Relaxed structures: Fd-3m LiZn(111) on P63/mmc Mg(0001)

7 cells of LiZn(111) on 13 of Mg(0001), with [3-1-2] along [7-5-20]; the film is strained by −0.4% and −0.4% in the plane and +0.3% along its normal. The learned potential PET-MAD placed the film on the substrate, for up to three pairs of terminations. DFT then relaxed up to 6 Å on each side of the interface, with the rest of the substrate held and the rest of the film rigid, and the same atoms of each slab alone.

The interface (56 Li, 65 Mg and 56 Zn atoms), relaxed in r2SCAN+rVV10:
177
Lattice="-3.1418 10.8834 0 -7.8544 -8.1625 0 0 0 38.4" pbc="T T F"
Mg -7.854 -4.534 6.522
Mg -4.713 -4.534 6.522
Mg -9.425 -1.814 6.522
Mg -6.283 -1.814 6.522
Mg -3.142 -1.814 6.522
Mg -7.854 0.907 6.522
Mg -4.713 0.907 6.522
Mg -1.571 0.907 6.522
Mg -9.425 3.628 6.522
Mg -6.283 3.628 6.522
Mg -3.142 3.628 6.522
Mg -4.713 6.349 6.522
Mg -3.142 9.07 6.522
Mg -7.853 -6.35 9.138
Mg -6.282 -3.629 9.138
Mg -7.853 -0.908 9.138
Mg -4.711 -0.908 9.138
Mg -1.57 -0.908 9.138
Mg -9.424 1.813 9.138
Mg -6.282 1.813 9.138
Mg -3.14 1.813 9.138
Mg -7.853 4.534 9.138
Mg -4.711 4.534 9.138
Mg -1.57 4.534 9.138
Mg -6.282 7.254 9.138
Mg -3.14 7.254 9.138
Mg -7.854 -4.535 11.735
Mg -4.713 -4.535 11.735
Mg -9.425 -1.814 11.735
Mg -6.284 -1.814 11.735
Mg -3.142 -1.814 11.735
Mg -7.854 0.907 11.735
Mg -4.713 0.907 11.735
Mg -1.571 0.907 11.735
Mg -9.425 3.628 11.735
Mg -6.284 3.628 11.735
Mg -3.142 3.628 11.735
Mg -4.713 6.349 11.735
Mg -3.142 9.069 11.735
Mg -6.325 1.849 14.169
Mg -3.163 1.768 14.197
Mg -4.645 4.549 14.182
Mg -4.739 -0.977 14.283
Mg -1.598 -0.977 14.316
Mg -9.468 1.874 14.316
Mg -1.51 4.546 14.323
Mg -7.897 4.593 14.268
Mg -3.066 7.272 14.313
Mg -7.906 -6.305 14.408
Mg -7.789 -0.88 14.411
Mg -6.285 7.176 14.404
Mg -6.268 -3.627 15.105
Mg -4.9 0.991 16.612
Mg -6.132 3.733 16.577
Mg -3.168 3.411 16.704
Mg -1.804 0.757 16.821
Mg -7.862 1.203 16.815
Mg -4.447 6.205 16.798
Mg -9.282 -1.961 16.898
Mg -3.347 -1.853 16.869
Mg -9.325 3.862 16.889
Mg -3.125 9.075 16.966
Mg -8.141 -4.813 17.622
Mg -6.37 -1.404 17.631
Mg -7.408 6.248 17.625
Li -7.991 -7.619 18.962
Li -8.839 -0.102 18.976
Li -4.096 0.154 18.953
Li -7.156 3.567 18.973
Li -2.678 4.541 18.989
Li -5.026 7.781 18.951
Li -6.238 -3.629 19.131
Zn -6.537 1.136 19.4
Zn -2.337 1.931 19.43
Zn -5.096 5.186 19.432
Zn -6.08 -6.055 19.619
Zn -8.41 -2.518 19.625
Zn -4.206 -2.254 19.613
Zn -3.088 9.096 19.888
Zn -4.658 2.745 20.179
Zn -2.167 -0.724 20.401
Zn -8.896 2.316 20.393
Zn -2.893 6.638 20.419
Zn -8.233 -4.976 20.481
Zn -6.407 -1.181 20.481
Zn -7.183 6.216 20.477
Li -7.98 -7.494 21.42
Li -8.702 -0.128 21.426
Li -4.427 0.33 21.379
Li -6.856 3.764 21.392
Li -2.673 4.133 21.394
Li -5.128 7.683 21.412
Li -6.221 -3.604 21.488
Li -6.667 1.312 22.083
Li -2.39 1.705 22.106
Li -4.881 5.209 22.107
Li -5.964 -6.072 22.206
Li -8.489 -2.59 22.203
Li -4.209 -2.14 22.2
Li -3.077 9.084 22.34
Zn -8.234 -5.052 23.098
Zn -6.457 -1.132 23.094
Zn -2.184 -0.735 23.092
Zn -8.887 2.345 23.09
Zn -4.647 2.74 23.067
Zn -7.103 6.251 23.09
Zn -2.876 6.606 23.094
Zn -8.01 -7.494 23.959
Zn -6.215 -3.607 23.959
Zn -8.684 -0.109 23.959
Zn -4.42 0.28 23.959
Zn -6.888 3.778 23.959
Zn -2.624 4.167 23.959
Zn -5.093 7.665 23.959
Li -5.99 -6.069 24.838
Li -8.459 -2.571 24.838
Li -4.195 -2.182 24.838
Li -6.664 1.316 24.838
Li -2.4 1.705 24.838
Li -4.869 5.203 24.838
Li -3.073 9.09 24.838
Li -8.235 -5.032 25.718
Li -6.439 -1.146 25.718
Li -2.175 -0.757 25.718
Li -8.908 2.353 25.718
Li -4.644 2.741 25.718
Li -7.113 6.24 25.718
Li -2.849 6.628 25.718
Zn -8.01 -7.494 26.597
Zn -6.215 -3.607 26.597
Zn -8.684 -0.109 26.597
Zn -4.42 0.28 26.597
Zn -6.888 3.778 26.597
Zn -2.624 4.167 26.597
Zn -5.093 7.665 26.597
Zn -5.991 -6.069 27.499
Zn -8.46 -2.57 27.499
Zn -4.196 -2.182 27.499
Zn -6.665 1.317 27.499
Zn -2.401 1.705 27.499
Zn -4.869 5.204 27.499
Zn -3.074 9.091 27.499
Li -8.235 -5.031 28.213
Li -6.44 -1.144 28.213
Li -2.176 -0.755 28.213
Li -8.908 2.355 28.213
Li -4.644 2.743 28.213
Li -7.113 6.242 28.213
Li -2.849 6.63 28.213
Li -8.011 -7.492 29.22
Li -6.216 -3.606 29.22
Li -8.684 -0.107 29.22
Li -4.421 0.281 29.22
Li -6.889 3.78 29.22
Li -2.625 4.168 29.22
Li -5.094 7.667 29.22
Zn -5.993 -6.069 30.224
Zn -8.461 -2.571 30.224
Zn -4.197 -2.182 30.224
Zn -6.666 1.316 30.224
Zn -2.402 1.705 30.224
Zn -4.87 5.203 30.224
Zn -3.075 9.09 30.224
Zn -8.237 -5.033 30.698
Zn -6.442 -1.146 30.698
Zn -2.178 -0.758 30.698
Zn -8.91 2.352 30.698
Zn -4.646 2.741 30.698
Zn -7.115 6.239 30.698
Zn -2.851 6.628 30.698
Li -8.017 -7.492 31.896
Li -6.221 -3.605 31.896
Li -8.69 -0.106 31.896
Li -4.426 0.282 31.896
Li -6.894 3.78 31.896
Li -2.631 4.169 31.896
Li -5.099 7.667 31.896

The strained slab of Fd-3m LiZn(111) alone (56 Li and 56 Zn atoms), relaxed in r2SCAN+rVV10:
112
Lattice="-3.1418 10.8834 0 -7.8544 -8.1625 0 0 0 26.88" pbc="T T F"
Li -8.009 -7.483 6.767
Li -6.214 -3.596 6.767
Li -8.682 -0.098 6.767
Li -4.419 0.291 6.767
Li -6.887 3.789 6.767
Li -2.623 4.178 6.767
Li -5.092 7.676 6.767
Zn -5.986 -6.053 7.95
Zn -8.455 -2.555 7.95
Zn -4.191 -2.167 7.95
Zn -6.66 1.332 7.95
Zn -2.396 1.72 7.95
Zn -4.864 5.218 7.95
Zn -3.069 9.105 7.95
Zn -8.231 -5.011 8.465
Zn -6.436 -1.124 8.465
Zn -2.172 -0.736 8.465
Zn -8.904 2.374 8.465
Zn -4.641 2.763 8.465
Zn -7.109 6.261 8.465
Zn -2.845 6.65 8.465
Li -8.011 -7.485 9.486
Li -6.216 -3.598 9.486
Li -8.684 -0.1 9.486
Li -4.42 0.289 9.486
Li -6.889 3.787 9.486
Li -2.625 4.176 9.486
Li -5.094 7.674 9.486
Li -5.994 -6.06 10.464
Li -8.462 -2.561 10.464
Li -4.199 -2.173 10.464
Li -6.667 1.326 10.464
Li -2.403 1.714 10.464
Li -4.872 5.212 10.464
Li -3.077 9.099 10.464
Zn -8.24 -5.024 11.209
Zn -6.444 -1.137 11.209
Zn -2.181 -0.749 11.209
Zn -8.913 2.361 11.209
Zn -4.649 2.749 11.209
Zn -7.118 6.248 11.209
Zn -2.854 6.636 11.209
Zn -8.007 -7.488 12.121
Zn -6.212 -3.601 12.121
Zn -8.68 -0.103 12.121
Zn -4.417 0.286 12.121
Zn -6.885 3.784 12.121
Zn -2.621 4.173 12.121
Zn -5.09 7.671 12.121
Li -5.987 -6.063 13
Li -8.456 -2.565 13
Li -4.192 -2.176 13
Li -6.661 1.322 13
Li -2.397 1.711 13
Li -4.865 5.209 13
Li -3.07 9.096 13
Li -8.232 -5.027 13.88
Li -6.436 -1.14 13.88
Li -2.172 -0.751 13.88
Li -8.905 2.359 13.88
Li -4.641 2.747 13.88
Li -7.109 6.245 13.88
Li -2.846 6.634 13.88
Zn -8.007 -7.488 14.759
Zn -6.212 -3.601 14.759
Zn -8.68 -0.103 14.759
Zn -4.417 0.286 14.759
Zn -6.885 3.784 14.759
Zn -2.621 4.173 14.759
Zn -5.09 7.671 14.759
Zn -5.988 -6.063 15.661
Zn -8.457 -2.564 15.661
Zn -4.193 -2.176 15.661
Zn -6.661 1.323 15.661
Zn -2.397 1.711 15.661
Zn -4.866 5.21 15.661
Zn -3.071 9.096 15.661
Li -8.232 -5.025 16.375
Li -6.437 -1.138 16.375
Li -2.173 -0.749 16.375
Li -8.905 2.36 16.375
Li -4.641 2.749 16.375
Li -7.11 6.247 16.375
Li -2.846 6.636 16.375
Li -8.008 -7.487 17.382
Li -6.213 -3.6 17.382
Li -8.681 -0.101 17.382
Li -4.417 0.287 17.382
Li -6.886 3.786 17.382
Li -2.622 4.174 17.382
Li -5.091 7.672 17.382
Zn -5.989 -6.063 18.386
Zn -8.458 -2.565 18.386
Zn -4.194 -2.176 18.386
Zn -6.663 1.322 18.386
Zn -2.399 1.711 18.386
Zn -4.867 5.209 18.386
Zn -3.072 9.096 18.386
Zn -8.234 -5.027 18.86
Zn -6.439 -1.14 18.86
Zn -2.175 -0.752 18.86
Zn -8.907 2.358 18.86
Zn -4.643 2.747 18.86
Zn -7.112 6.245 18.86
Zn -2.848 6.633 18.86
Li -8.013 -7.486 20.058
Li -6.218 -3.599 20.058
Li -8.687 -0.101 20.058
Li -4.423 0.288 20.058
Li -6.891 3.786 20.058
Li -2.627 4.175 20.058
Li -5.096 7.673 20.058
